Relaxed point defects in Sc2O3 (C2/m)

Each is one defect in a periodic cell, named by the atoms that it adds and removes. Nearby atoms may have rearranged, and its site needn't be the most stable one. Unless it was free, the lattice is the bulk crystal's, which may come from another functional.

Ba in place of one Sc atom (BaO45Sc29, charge +1, atomic moments summing to 1.7 μB), loosely relaxed in r2SCAN:
75
Lattice="5.1518 1.5961 7.8576 1.4704 6.3842 -7.8585 -6.6222 7.9803 0.0008" pbc="T T T"
Sc -2.747 11.171 -6.769
Sc 0.834 7.965 -6.432
O -3.821 12.674 -5.696
O 0.407 6.386 -5.222
O 0.569 9.527 -5.165
O -1.694 11.137 -4.962
O -1.939 7.985 -4.894
Sc -4.124 11.068 -4.115
Sc -1.053 9.518 -3.863
Sc -1.157 6.383 -3.835
Sc -0.95 12.732 -3.827
Ba 2.641 6.387 -3.722
O -3.431 9.555 -2.979
O 3.691 8.457 -2.819
O -2.926 12.281 -2.844
O 0.95 3.292 -2.698
O 0.959 9.472 -2.684
O 0.554 6.391 -2.53
O -1.23 11.076 -2.255
O -1.377 4.721 -2.214
O -1.375 8.052 -2.211
O -1.343 14.365 -2.21
Sc -5.867 9.622 -1.5
Sc 0.763 11.125 -1.498
Sc 0.52 4.78 -1.337
Sc 0.513 7.993 -1.31
Sc -2.408 6.386 -1.119
Sc -2.412 9.57 -1.138
Sc 4.413 7.989 -0.9
Sc -2.209 12.769 -0.922
O 2.358 4.818 -0.375
O 2.362 7.951 -0.362
O -4.305 6.402 -0.284
O -4.295 9.546 -0.282
O 2.332 11.187 -0.278
O -0.111 12.764 -0.071
O -0.023 3.17 -0.019
O 6.537 7.983 -0.04
O 0.025 9.61 0.012
O -0.024 6.38 0.101
O -2.347 4.801 0.224
O -2.348 7.982 0.22
O 4.263 9.618 0.31
O -2.353 11.124 0.267
O 4.263 6.375 0.372
Sc 2.347 3.21 1.043
Sc 2.266 6.383 1.028
Sc 2.299 9.554 1.039
Sc -4.217 7.982 1.109
Sc -0.659 11.181 1.388
Sc -0.754 4.76 1.471
Sc 5.976 6.4 1.474
Sc -0.813 7.968 1.549
O 1.33 1.668 2.143
O 1.241 4.752 2.146
O 1.21 7.99 2.151
O 1.277 11.216 2.166
O -0.834 6.326 2.728
O -0.846 9.652 2.689
O -0.925 12.771 2.671
O 3.344 3.236 2.928
O -2.977 7.977 2.853
O 3.198 6.379 2.968
Sc 1.063 3.291 3.735
Sc 1.086 6.405 3.789
Sc 1.076 9.559 3.777
Sc 4.068 4.836 3.984
Sc -2.432 9.623 4.005
O 1.73 4.811 4.886
O 1.805 7.987 4.87
O -0.57 6.396 5.182
O -0.585 9.571 5.165
O 3.916 3.278 5.619
Sc -0.82 7.983 6.417
Sc 2.758 4.79 6.745

Ba in place of one Sc atom (BaO45Sc29, atomic moments summing to 0.9 μB), loosely relaxed in r2SCAN:
75
Lattice="5.1518 1.5961 7.8576 1.4704 6.3842 -7.8585 -6.6222 7.9803 0.0008" pbc="T T T"
Sc -2.769 11.171 -6.776
Sc 0.837 7.983 -6.469
O -3.823 12.712 -5.735
O 0.371 6.404 -5.267
O 0.58 9.535 -5.177
O -1.719 11.12 -4.954
O -1.949 8.004 -4.884
Sc -4.075 11.147 -4.055
Sc -1.169 6.39 -3.852
Sc -1.005 9.529 -3.845
Sc -1.04 12.698 -3.792
Ba 2.548 6.487 -3.736
O -3.476 9.566 -2.935
O -3.049 12.428 -2.909
O 3.734 8.481 -2.817
O 0.916 3.279 -2.712
O 1.024 9.387 -2.701
O 0.513 6.376 -2.536
O -1.393 4.714 -2.215
O -1.374 8.057 -2.216
O -1.119 10.997 -2.23
O -1.332 14.371 -2.221
Sc 0.811 11.09 -1.567
Sc -5.828 9.608 -1.533
Sc 0.527 4.767 -1.359
Sc 0.513 7.97 -1.298
Sc -2.377 9.585 -1.154
Sc -2.406 6.388 -1.129
Sc -2.256 12.729 -1.035
Sc 4.421 7.97 -0.905
O 2.34 4.799 -0.364
O 2.368 7.934 -0.365
O -4.293 6.412 -0.306
O -4.278 9.55 -0.291
O 2.344 11.184 -0.267
O 6.533 7.991 -0.062
O -0.077 12.773 -0.077
O -0.035 3.174 -0.037
O 0.08 9.585 0.032
O -0.015 6.369 0.104
O -2.353 4.81 0.23
O -2.333 7.982 0.215
O -2.333 11.132 0.25
O 4.262 6.338 0.331
O 4.258 9.609 0.297
Sc 2.37 3.213 1.028
Sc 2.281 6.372 1.024
Sc 2.29 9.555 1.034
Sc -4.209 7.985 1.103
Sc 5.969 6.401 1.446
Sc -0.626 11.208 1.359
Sc -0.753 4.777 1.472
Sc -0.82 7.975 1.562
O 1.338 1.696 2.088
O 1.241 4.763 2.149
O 1.205 7.983 2.158
O 1.287 11.224 2.172
O -0.873 6.328 2.732
O -0.846 9.674 2.675
O -0.921 12.789 2.655
O 3.336 3.248 2.932
O -2.992 7.992 2.852
O 3.2 6.375 2.966
Sc 1.096 3.298 3.723
Sc 1.065 6.414 3.779
Sc 1.078 9.594 3.77
Sc 4.101 4.839 3.979
Sc -2.421 9.617 4.003
O 1.683 4.821 4.907
O 1.811 7.996 4.855
O -0.575 6.401 5.164
O -0.585 9.55 5.152
O 3.935 3.302 5.61
Sc -0.827 7.956 6.414
Sc 2.763 4.793 6.748

Ba in place of one Sc atom (BaO45Sc29, charge +3), loosely relaxed in r2SCAN:
75
Lattice="5.1518 1.5961 7.8576 1.4704 6.3842 -7.8585 -6.6222 7.9803 0.0008" pbc="T T T"
Sc -2.796 11.169 -6.836
Sc 0.713 7.988 -6.401
O -3.951 12.75 -5.704
O 0.544 6.391 -5.199
O 0.561 9.638 -5.243
O -1.885 11.196 -4.961
O -1.719 8.043 -4.924
Sc 2.418 6.397 -4.138
Sc -4.149 11.113 -4.123
Sc -1.005 9.658 -3.851
Sc -1.008 6.394 -3.808
Sc -1.509 12.756 -3.795
O 3.231 7.976 -3.023
O -3.19 9.667 -3.036
O -3.437 12.772 -2.987
O 0.924 3.13 -2.741
O 0.895 6.432 -2.737
O 0.921 9.569 -2.737
O -1.304 14.359 -2.261
O -1.206 4.703 -2.234
O -1.248 8.038 -2.245
O -1.224 11.293 -2.241
Sc 0.763 4.807 -1.571
Sc 0.717 11.111 -1.511
Sc 0.62 1.655 -1.42
Sc 0.614 7.984 -1.427
Sc -2.291 6.362 -1.088
Sc 4.195 7.98 -1.096
Sc -2.354 9.594 -1.138
Sc -2.387 12.753 -1.056
O -4.333 6.284 -0.388
O 2.335 4.778 -0.276
O 2.307 7.977 -0.304
O -4.326 9.655 -0.346
O 2.355 11.186 -0.324
O -0.049 6.28 -0.108
O -0.006 9.704 -0.095
O -0.042 3.178 -0.046
O -6.572 7.959 -0.022
O -2.579 7.983 0.047
O -0.053 12.768 -0.048
O 4.271 6.396 0.223
O 4.268 9.556 0.218
O -2.346 4.79 0.287
O -2.35 11.154 0.279
Sc -4.436 7.971 0.915
Sc 2.351 3.18 1.046
Sc 2.361 9.57 1.041
Sc 2.364 6.4 1.058
Sc -0.57 4.672 1.217
Sc -0.59 11.287 1.246
Sc 5.848 6.381 1.491
Ba -0.931 7.989 1.778
O 1.207 1.613 2.158
O 1.241 4.877 2.186
O 1.235 11.08 2.171
O 1.496 7.978 2.258
O -0.911 12.704 2.629
O -3.388 7.979 2.846
O 3.295 3.171 2.898
O 3.446 6.32 2.938
Sc 0.993 3.236 3.745
O -0.81 6.252 3.782
Sc 1.444 6.363 3.828
O -0.777 9.632 3.821
Sc 1.456 9.585 3.844
Sc 4.15 4.709 4.025
Sc -2.958 9.578 4.055
O 1.915 4.704 4.864
O 2.081 7.964 4.862
O -0.275 6.465 5.15
O -0.259 9.559 5.209
O 3.891 3.092 5.622
Sc -0.927 7.982 6.506
Sc 2.821 4.787 6.745

Ba in place of one Sc atom (BaO45Sc29, charge +2, atomic moments summing to 0.9 μB), loosely relaxed in r2SCAN:
75
Lattice="5.1518 1.5961 7.8576 1.4704 6.3842 -7.8585 -6.6222 7.9803 0.0008" pbc="T T T"
Sc -2.782 11.158 -6.812
Sc 0.737 7.957 -6.436
O -3.914 12.755 -5.698
O 0.544 6.377 -5.219
O 0.577 9.608 -5.244
O -1.746 8.062 -4.928
O -1.844 11.214 -4.934
Sc 2.45 6.432 -4.14
Sc -4.146 11.144 -4.119
Sc -0.993 9.649 -3.857
Sc -1.029 6.435 -3.84
Sc -1.529 12.768 -3.745
O 3.281 7.988 -3.038
O -3.286 9.638 -3.021
O -3.454 12.787 -2.959
O 0.914 3.146 -2.755
O 0.906 6.47 -2.761
O 0.931 9.61 -2.699
O -1.198 4.743 -2.237
O -1.244 8.059 -2.247
O -1.269 11.258 -2.211
O -1.304 14.347 -2.234
Sc 0.811 4.829 -1.603
Sc -5.943 9.586 -1.502
Sc 0.616 7.994 -1.42
Sc 0.638 11.095 -1.371
Sc -2.312 6.359 -1.123
Sc 4.196 7.974 -1.121
Sc -2.388 9.589 -1.147
Sc -2.324 12.742 -0.971
O -4.325 6.274 -0.371
O 2.356 4.762 -0.252
O 2.314 7.974 -0.312
O -4.33 9.655 -0.335
O 2.379 11.194 -0.332
O 0.021 6.237 -0.164
O -0.042 3.143 -0.073
O -6.545 7.955 -0.024
O -2.578 7.979 0.031
O 0.026 9.653 0.006
O -0.108 12.759 -0.039
O 4.264 9.547 0.216
O -2.323 4.809 0.294
O 4.266 6.418 0.253
O -2.34 11.119 0.318
Sc -4.428 7.968 0.92
Sc 2.341 9.575 1.041
Sc 2.361 3.165 1.063
Sc 2.353 6.411 1.063
Sc -0.541 4.609 1.179
Sc 5.901 6.36 1.452
Sc -0.653 11.15 1.457
Ba -0.955 7.702 1.763
O 1.215 1.598 2.147
O 1.295 11.182 2.146
O 1.201 4.925 2.207
O 1.459 8.002 2.25
O -0.921 12.754 2.645
O 3.221 3.21 2.938
O -3.373 7.986 2.879
O 3.399 6.35 2.955
O -0.886 9.874 3.127
Sc 1.027 3.237 3.781
Sc 1.292 9.596 3.796
O -0.806 6.308 3.912
Sc 1.434 6.372 3.86
Sc 4.127 4.753 4.036
Sc -2.79 9.605 4.037
O 1.976 4.72 4.865
O 2.037 8.017 4.852
O -0.372 9.487 5.161
O -0.229 6.372 5.268
O 3.913 3.098 5.627
Sc -0.9 7.976 6.489
Sc 2.846 4.778 6.758

Ba in place of one Sc atom (BaO90Sc59, charge -1), loosely relaxed in r2SCAN:
150
Lattice="-5.1518 7.9803 -7.8576 -5.1518 -7.9803 -7.8576 -13.2444 0 0.0017" pbc="T T T"
O -23.519 -0.003 -15.688
O -19.242 -0.005 -15.477
Sc -21.156 -0.004 -14.632
Sc -17.701 -0.002 -14.166
O -8.99 -1.714 -13.607
O -8.989 1.707 -13.606
O -15.697 -0.002 -13.526
O -11.455 -0.002 -13.128
O -17.788 -1.661 -12.999
O -17.788 1.655 -13
O -19.959 -0.004 -12.853
O -13.713 -1.638 -12.71
O -13.712 1.635 -12.709
Sc -9.165 -3.265 -11.881
Sc -15.848 -1.617 -11.9
Sc -15.85 1.613 -11.9
Sc -9.163 3.262 -11.881
Sc -12.856 -3.205 -11.675
Sc -19.427 -1.644 -11.659
Sc -12.964 -0.002 -11.685
Ba -9.265 -0.01 -11.673
Sc -19.426 1.637 -11.661
Sc -12.852 3.199 -11.675
O -8.428 -4.856 -10.824
O -15.161 -3.227 -10.8
O -15.086 -0.002 -10.828
O -15.169 3.221 -10.795
O -8.42 4.851 -10.826
O -8.201 -1.959 -10.726
O -8.202 1.953 -10.727
O -17.413 -4.86 -10.541
O -10.826 -3.155 -10.528
O -17.479 -1.586 -10.529
O -17.479 1.576 -10.529
O -10.822 3.15 -10.529
O -17.416 4.854 -10.542
O -11.281 -0.002 -10.383
O -13.025 -4.777 -10.066
O -19.697 -0.004 -10.074
O -13.025 4.77 -10.065
O -19.538 -3.334 -10.019
O -13.146 -1.695 -10.019
O -13.146 1.692 -10.018
O -19.536 3.325 -10.022
Sc -17.693 -6.405 -9.27
Sc -11.081 -4.791 -9.316
Sc -17.635 -3.236 -9.337
Sc -17.75 -0.004 -9.278
Sc -17.633 3.228 -9.34
Sc -11.081 4.786 -9.313
Sc -17.694 6.398 -9.27
Sc -11.219 -1.633 -9.209
Sc -11.217 1.628 -9.21
Sc -14.084 -6.386 -8.944
Sc -7.472 -4.802 -8.934
Sc -14.138 -3.202 -8.931
Sc -7.411 -1.644 -8.879
Sc -14.152 -0.002 -8.924
Sc -7.409 1.635 -8.88
Sc -14.14 3.197 -8.932
Sc -7.465 4.795 -8.93
Sc -14.087 6.379 -8.945
O -16 -6.401 -8.153
O -9.431 -1.592 -8.181
O -9.429 1.584 -8.183
O -16.002 6.392 -8.152
O -9.424 -4.785 -8.146
O -16.038 -3.168 -8.095
O -16.067 -0.002 -8.122
O -16.039 3.164 -8.092
O -9.42 4.779 -8.148
O -11.773 -6.373 -7.856
O -18.359 -4.788 -7.85
O -5.209 -1.598 -7.877
O -5.21 1.59 -7.877
O -18.37 4.782 -7.854
O -11.767 6.366 -7.853
O -11.792 -3.194 -7.836
O -11.791 -0.003 -7.755
O -11.785 3.188 -7.833
O -7.504 -6.376 -7.569
O -14.111 -4.799 -7.59
O -7.5 -3.222 -7.553
O -14.124 -1.584 -7.556
O -7.511 -0.005 -7.567
O -14.124 1.579 -7.556
O -7.5 3.213 -7.555
O -14.108 4.792 -7.588
O -7.505 6.372 -7.569
Sc -9.457 -6.375 -6.784
Sc -16.034 -4.79 -6.779
Sc -9.438 -3.188 -6.796
Sc -9.453 -0.003 -6.817
Sc -9.438 3.181 -6.799
Sc -16.032 4.784 -6.776
Sc -9.457 6.37 -6.787
Sc -16.035 -1.589 -6.745
Sc -16.034 1.585 -6.743
Sc -5.816 -6.381 -6.417
Sc -12.451 -4.769 -6.42
Sc -5.807 -3.207 -6.421
Sc -12.486 -1.581 -6.353
Sc -5.862 -0.003 -6.395
Sc -12.483 1.576 -6.355
Sc -5.808 3.202 -6.421
Sc -12.447 4.764 -6.419
Sc -5.815 6.375 -6.417
O -10.505 -4.755 -5.685
O -10.51 -1.592 -5.676
O -3.898 -0.003 -5.652
O -10.509 1.585 -5.677
O -10.502 4.749 -5.686
O -3.876 -3.159 -5.642
O -3.878 3.155 -5.641
O -6.099 -4.789 -5.169
O -6.084 -1.609 -5.17
O -6.084 1.604 -5.171
O -6.1 4.784 -5.17
O -12.678 -3.189 -5.148
O -12.688 -0.001 -5.106
O -12.678 3.184 -5.148
O -15.027 -4.737 -4.903
O -8.487 -3.194 -4.879
O -15.06 -1.575 -4.88
O -8.461 -0.004 -4.906
O -15.062 1.57 -4.876
O -8.487 3.186 -4.88
O -15.029 4.73 -4.9
Sc -10.68 -3.175 -4.055
Sc -10.676 3.168 -4.055
Sc -4.076 -1.577 -4.027
Sc -10.665 -0.002 -4.034
Sc -4.078 1.571 -4.027
Sc -14.284 -3.17 -3.792
Sc -7.704 -1.596 -3.827
Sc -14.316 -0.004 -3.771
Sc -7.705 1.589 -3.829
Sc -14.281 3.164 -3.791
O -9.871 -1.588 -2.994
O -3.281 -0.003 -2.964
O -9.867 1.581 -2.994
O -5.682 -1.592 -2.676
O -12.262 -0.004 -2.653
O -5.684 1.584 -2.677
O -14.485 -1.567 -2.17
O -7.865 -0.005 -2.212
O -14.485 1.565 -2.171
Sc -5.961 -0.003 -1.397
Sc -2.338 -0.003 -1.05
O -4.267 -0.001 -0.268

Co in place of one Sc atom (CoO45Sc29, atomic moments summing to 2 μB), loosely relaxed in r2SCAN:
75
Lattice="5.1518 1.5961 7.8576 1.4704 6.3842 -7.8585 -6.6222 7.9803 0.0008" pbc="T T T"
Sc -2.829 11.18 -6.795
Sc 0.774 7.999 -6.412
O -3.891 12.768 -5.667
O 0.517 6.384 -5.185
O 0.521 9.602 -5.175
O -1.889 7.965 -4.887
O -1.823 11.195 -4.902
Sc 2.551 6.397 -4.025
Sc -4.072 11.175 -4.03
Sc -1.093 6.38 -3.828
Sc -1.103 9.584 -3.82
Sc -1.073 12.808 -3.848
O 3.321 7.994 -2.958
O -3.28 9.579 -2.971
O -3.297 12.765 -2.966
O 0.939 3.169 -2.696
O 0.925 6.382 -2.697
O 0.913 9.554 -2.677
O -1.261 4.776 -2.212
O -1.278 7.965 -2.163
O -1.256 11.15 -2.181
O -1.241 14.356 -2.196
Sc 0.694 4.774 -1.46
Sc 0.688 11.179 -1.472
Sc 0.673 7.951 -1.419
Sc -5.936 9.572 -1.422
Sc 4.305 7.973 -1.067
Sc -2.328 12.751 -1.08
Sc -2.293 6.381 -1.047
Sc -2.303 9.556 -1.037
O 2.36 4.759 -0.285
O -4.226 6.435 -0.27
O 2.353 7.972 -0.268
O -4.229 9.51 -0.26
O 2.334 11.169 -0.282
O 0.025 6.307 -0.063
O 0.035 3.17 0.006
O 6.569 7.972 -0.031
O 0.005 9.51 0.048
O 0.039 12.776 -0.014
O -2.358 4.768 0.262
O 4.26 6.362 0.272
O 4.257 9.585 0.272
O -2.343 11.16 0.281
O -2.209 7.965 0.44
Sc 2.316 6.359 1.042
Sc 2.322 3.174 1.068
Sc -4.213 7.97 1.14
Sc 2.318 9.583 1.064
Sc -0.707 4.853 1.444
Sc 5.942 6.388 1.427
Co -0.568 8.02 1.368
Sc -0.705 11.133 1.484
O 1.246 1.595 2.196
O 1.23 4.803 2.193
O 1.151 8.002 2.162
O 1.254 11.19 2.201
O -0.946 6.547 2.581
O -0.941 9.559 2.704
O -0.957 12.777 2.676
O 3.285 3.199 2.959
O 3.239 6.41 2.959
O -3.394 7.998 3.037
Sc 1.06 3.192 3.826
Sc 1.072 6.407 3.799
Sc 1.056 9.584 3.828
Sc 4.054 4.792 4.022
Sc -2.539 9.584 4.036
O 1.825 4.794 4.881
O 1.843 7.977 4.885
O -0.559 6.369 5.125
O -0.527 9.583 5.191
O 3.896 3.205 5.652
Sc -0.767 7.983 6.413
Sc 2.798 4.78 6.763

Co in place of one Sc atom (CoO45Sc29, charge +2, atomic moments summing to 1.9 μB), loosely relaxed in r2SCAN:
75
Lattice="5.1518 1.5961 7.8576 1.4704 6.3842 -7.8585 -6.6222 7.9803 0.0008" pbc="T T T"
Sc -2.833 11.19 -6.808
Sc 0.783 7.98 -6.406
O -3.892 12.747 -5.669
O 0.545 6.368 -5.168
O 0.525 9.584 -5.162
O -1.898 7.945 -4.866
O -1.804 11.183 -4.915
Sc 2.529 6.388 -4.015
Sc -4.079 11.163 -4.046
Sc -1.05 6.379 -3.805
Sc -1.092 9.58 -3.81
Sc -1.16 12.809 -3.821
O 3.345 7.99 -2.969
O -3.269 9.585 -2.969
O -3.28 12.753 -2.975
O 0.944 3.188 -2.693
O 0.922 9.572 -2.665
O 0.931 6.381 -2.647
O -1.25 4.804 -2.18
O -1.239 11.151 -2.172
O -1.244 14.361 -2.189
O -1.273 7.977 -2.142
Sc 0.7 4.737 -1.463
Sc 0.726 11.246 -1.532
Sc 0.697 7.982 -1.414
Sc -5.934 9.561 -1.445
Sc -2.304 6.388 -1.06
Sc -2.311 9.579 -1.064
Sc -2.333 12.766 -1.065
Sc 4.314 7.981 -1.047
O 2.338 4.785 -0.263
O -4.231 6.449 -0.287
O 2.372 7.978 -0.258
O -4.229 9.508 -0.27
O 2.328 11.168 -0.277
O 0.034 3.209 0.017
O 0.045 12.758 -0.034
O 0 6.507 0.108
O -0.001 9.426 0.125
O -2.354 4.792 0.265
O 4.273 6.366 0.285
O 4.272 9.594 0.287
O -2.354 11.166 0.27
O -2.193 7.982 0.453
Sc 2.318 3.172 1.066
Sc 2.34 6.367 1.059
Sc -4.28 7.976 1.135
Sc 2.339 9.588 1.061
Sc 5.952 6.369 1.425
Co -0.594 7.973 1.362
Sc -0.712 11.137 1.444
Sc -0.723 4.8 1.467
O 1.136 7.976 2.148
O 1.249 1.605 2.195
O 1.205 4.823 2.234
O 1.22 11.141 2.221
O -1.046 6.638 2.497
O -1.002 9.332 2.517
O -0.948 12.742 2.671
O 3.327 3.183 2.95
O 3.25 6.412 2.988
O -3.427 7.992 3.02
Sc 1.056 3.191 3.832
Sc 1.159 6.385 3.828
Sc 1.135 9.585 3.845
Sc 4.071 4.777 4.028
Sc -2.61 9.558 4.052
O 1.838 4.792 4.904
O 1.849 7.983 4.903
O -0.572 6.396 5.031
O -0.568 9.616 5.071
O 3.899 3.214 5.66
Sc -0.759 8.016 6.357
Sc 2.815 4.782 6.783
O -1.492 9.57 7.812

Co in place of one Sc atom (CoO45Sc29, charge +4, atomic moments summing to 1.9 μB), loosely relaxed in r2SCAN:
75
Lattice="5.1518 1.5961 7.8576 1.4704 6.3842 -7.8585 -6.6222 7.9803 0.0008" pbc="T T T"
O 1.43 6.39 -7.805
Sc -2.753 11.136 -6.759
Sc 0.805 7.998 -6.44
O -3.889 12.959 -5.54
O 0.552 9.506 -5.141
O 0.436 6.382 -4.857
O -1.951 8.021 -4.911
O -1.765 11.189 -4.918
Co 3.031 6.386 -4.189
Sc -4.125 11.23 -4.01
Sc -1.503 6.375 -3.84
Sc -1.102 9.542 -3.824
Sc -1.01 12.731 -3.758
O 1.276 6.362 -3.686
O 3.422 7.769 -3.099
O -3.188 12.957 -3.093
O -3.33 9.619 -2.963
O 0.956 9.557 -2.663
O 0.952 3.227 -2.635
O -1.234 4.85 -2.259
O -1.232 7.903 -2.26
O -1.29 11.202 -2.193
O -1.225 14.375 -2.131
Sc -5.928 9.571 -1.451
Sc 0.614 8.076 -1.356
Sc 0.681 11.17 -1.44
Sc 0.573 4.67 -1.284
Sc -2.384 9.61 -1.085
Sc -2.337 6.38 -1.047
Sc 4.366 7.956 -0.986
Sc -2.272 12.814 -1.009
O 2.379 7.97 -0.375
O 2.371 4.792 -0.346
O 2.334 11.177 -0.262
O -4.276 6.363 -0.216
O -4.297 9.605 -0.231
O 0.03 6.387 -0.067
O -0.002 3.165 0.036
O 0.025 9.551 -0.022
O -0.03 12.823 0.045
O -2.326 4.759 0.231
O -2.339 7.996 0.253
O 4.269 9.571 0.327
O -2.338 11.185 0.28
O 4.265 6.399 0.377
Sc 2.263 6.389 1.021
Sc -4.27 7.986 1.025
Sc 2.39 3.237 1.083
Sc 2.302 9.562 1.051
Sc -0.638 14.326 1.416
Sc -0.784 4.765 1.547
Sc -0.688 7.998 1.458
Sc -0.695 11.204 1.48
O 1.195 4.73 2.174
O 1.255 7.986 2.157
O 1.233 11.243 2.216
O 1.248 1.392 2.305
O -0.928 6.416 2.692
O -0.936 9.585 2.689
O -0.932 12.81 2.719
O 3.167 6.337 2.946
O 3.278 3.168 2.983
O -3.303 7.981 2.999
Sc 1.056 3.146 3.816
Sc 1.015 6.334 3.79
Sc 1.014 9.637 3.797
Sc 4.028 4.822 4.023
Sc -2.485 9.617 4.096
O 1.826 4.752 4.877
O 1.744 7.982 4.895
O -0.56 6.36 5.18
O -0.556 9.596 5.182
O 3.862 3.166 5.672
Sc -0.725 7.969 6.394
Sc 2.751 4.751 6.76

Co in place of one Sc atom (CoO45Sc29, charge -2, atomic moments summing to 2 μB), relaxed in r2SCAN:
75
Lattice="5.1518 1.5961 7.8576 1.4704 6.3842 -7.8585 -6.6222 7.9803 0.0008" pbc="T T T"
Sc -2.844 11.164 -6.794
Sc 0.767 8.001 -6.408
O -3.906 12.764 -5.661
O 0.536 6.38 -5.181
O 0.532 9.608 -5.182
O -1.808 7.994 -4.891
O -1.882 11.184 -4.886
Sc 2.529 6.397 -4.032
Sc -4.074 11.159 -4.041
Sc -1.014 12.78 -3.855
Sc -1.085 6.389 -3.809
Sc -1.076 9.59 -3.815
O 3.333 7.99 -2.978
O -3.296 9.574 -2.978
O -3.402 12.767 -2.932
O 0.922 3.157 -2.703
O 0.901 6.434 -2.692
O 0.916 9.557 -2.682
O -1.251 4.754 -2.212
O -1.296 7.993 -2.184
O -1.261 11.213 -2.224
O -1.264 14.349 -2.2
Sc 0.717 4.805 -1.492
Sc 0.686 11.169 -1.455
Sc -5.952 9.576 -1.418
Sc 0.573 7.988 -1.29
Sc 4.29 7.98 -1.085
Sc -2.354 12.766 -1.099
Sc -2.305 6.401 -1.024
Sc -2.327 9.56 -1.037
O 2.347 4.791 -0.273
O -4.258 6.402 -0.26
O 2.351 7.977 -0.289
O -4.268 9.561 -0.266
O 2.354 11.171 -0.287
O -0.039 6.251 -0.107
O -0.021 9.711 -0.082
O 0.028 3.155 0.003
O 6.557 7.982 -0.024
O 0.036 12.803 0.011
O -2.37 4.768 0.283
O 4.263 6.377 0.265
O -2.32 7.989 0.309
O 4.259 9.58 0.267
O -2.368 11.19 0.273
Sc 2.308 3.2 1.068
Sc 2.338 6.403 1.095
Sc -4.204 7.981 1.107
Sc 2.325 9.557 1.092
Co -0.511 7.974 1.28
Sc -0.679 4.876 1.43
Sc 5.925 6.358 1.448
Sc -0.701 11.062 1.454
O 1.242 1.604 2.198
O 1.27 4.806 2.186
O 1.339 7.979 2.215
O 1.261 11.146 2.187
O -0.91 6.367 2.722
O -0.914 9.566 2.739
O -0.929 12.737 2.674
O 3.295 3.181 2.956
O 3.346 6.372 2.962
O -3.39 7.97 3.026
Sc 1.052 3.189 3.835
Sc 1.041 6.412 3.795
Sc 1.044 9.551 3.815
Sc 4.081 4.771 4.026
Sc -2.519 9.559 4.011
O 1.833 4.79 4.874
O 1.876 7.976 4.89
O -0.514 6.418 5.195
O -0.522 9.571 5.215
O 3.887 3.193 5.653
Sc -0.798 7.984 6.452
Sc 2.806 4.792 6.767

Co in place of one Sc atom (CoO45Sc29, charge -4), loosely relaxed in r2SCAN:
75
Lattice="5.1518 1.5961 7.8576 1.4704 6.3842 -7.8585 -6.6222 7.9803 0.0008" pbc="T T T"
Sc -2.812 11.187 -6.802
Sc 0.817 7.942 -6.453
O -3.828 12.726 -5.777
O 0.178 6.392 -5.43
O 0.474 9.516 -5.21
O -1.983 8.032 -4.879
O -1.836 11.192 -4.896
Sc -4.046 11.342 -4.066
Sc -1.171 6.364 -3.897
Sc -1.098 9.586 -3.817
Sc -1.07 12.785 -3.811
O 3.699 8.03 -3.037
O -3.311 9.636 -2.99
O -3.203 12.797 -3.002
O 0.609 6.177 -2.889
Co 2.367 6.769 -2.947
O 0.977 3.197 -2.697
O 0.869 9.644 -2.696
O -1.349 4.715 -2.182
O -1.293 8.005 -2.238
O -1.261 11.17 -2.213
O -1.161 14.325 -2.214
Sc 0.744 7.872 -1.568
Sc 0.665 4.802 -1.479
Sc -5.878 9.602 -1.446
Sc 0.642 11.151 -1.405
Sc -2.314 6.38 -1.096
Sc 4.269 7.934 -1.089
Sc -2.323 9.584 -1.096
Sc -2.387 12.824 -1.14
O 2.328 4.74 -0.282
O -4.219 6.424 -0.291
O -4.228 9.558 -0.274
O 2.359 11.195 -0.317
O 2.329 8.035 -0.222
O -0.035 3.177 -0.048
O 0.004 6.342 -0.017
O 0.012 9.647 0.045
O 0.027 12.791 -0.015
O -2.308 7.984 0.226
O -2.321 11.193 0.229
O -2.343 4.791 0.282
O 4.257 6.349 0.292
O 4.256 9.594 0.263
Sc 2.296 6.377 1.025
Sc 2.29 9.604 1.042
Sc 2.391 3.19 1.099
Sc -4.256 7.992 1.224
Sc -0.654 4.724 1.419
Sc 5.981 6.43 1.414
Sc -0.766 7.97 1.532
Sc -0.709 11.223 1.467
O 1.318 1.672 2.091
O 1.271 4.72 2.156
O 1.225 7.95 2.184
O 1.255 11.253 2.156
O -0.853 6.28 2.706
O -0.791 9.631 2.715
O -0.922 12.86 2.687
O -2.903 7.988 2.796
O 3.512 3.185 2.877
O 3.18 6.31 2.983
Sc 1.101 6.272 3.806
Sc 1.112 9.613 3.797
Sc 0.984 2.923 3.878
Sc 4.075 4.77 4.042
Sc -2.46 9.581 4.059
O 1.859 4.659 4.85
O 1.834 7.96 4.867
O -0.498 6.359 5.189
O -0.493 9.581 5.192
O 3.984 3.246 5.659
Sc -0.719 7.964 6.406
Sc 2.824 4.761 6.759
O -1.47 9.572 7.825
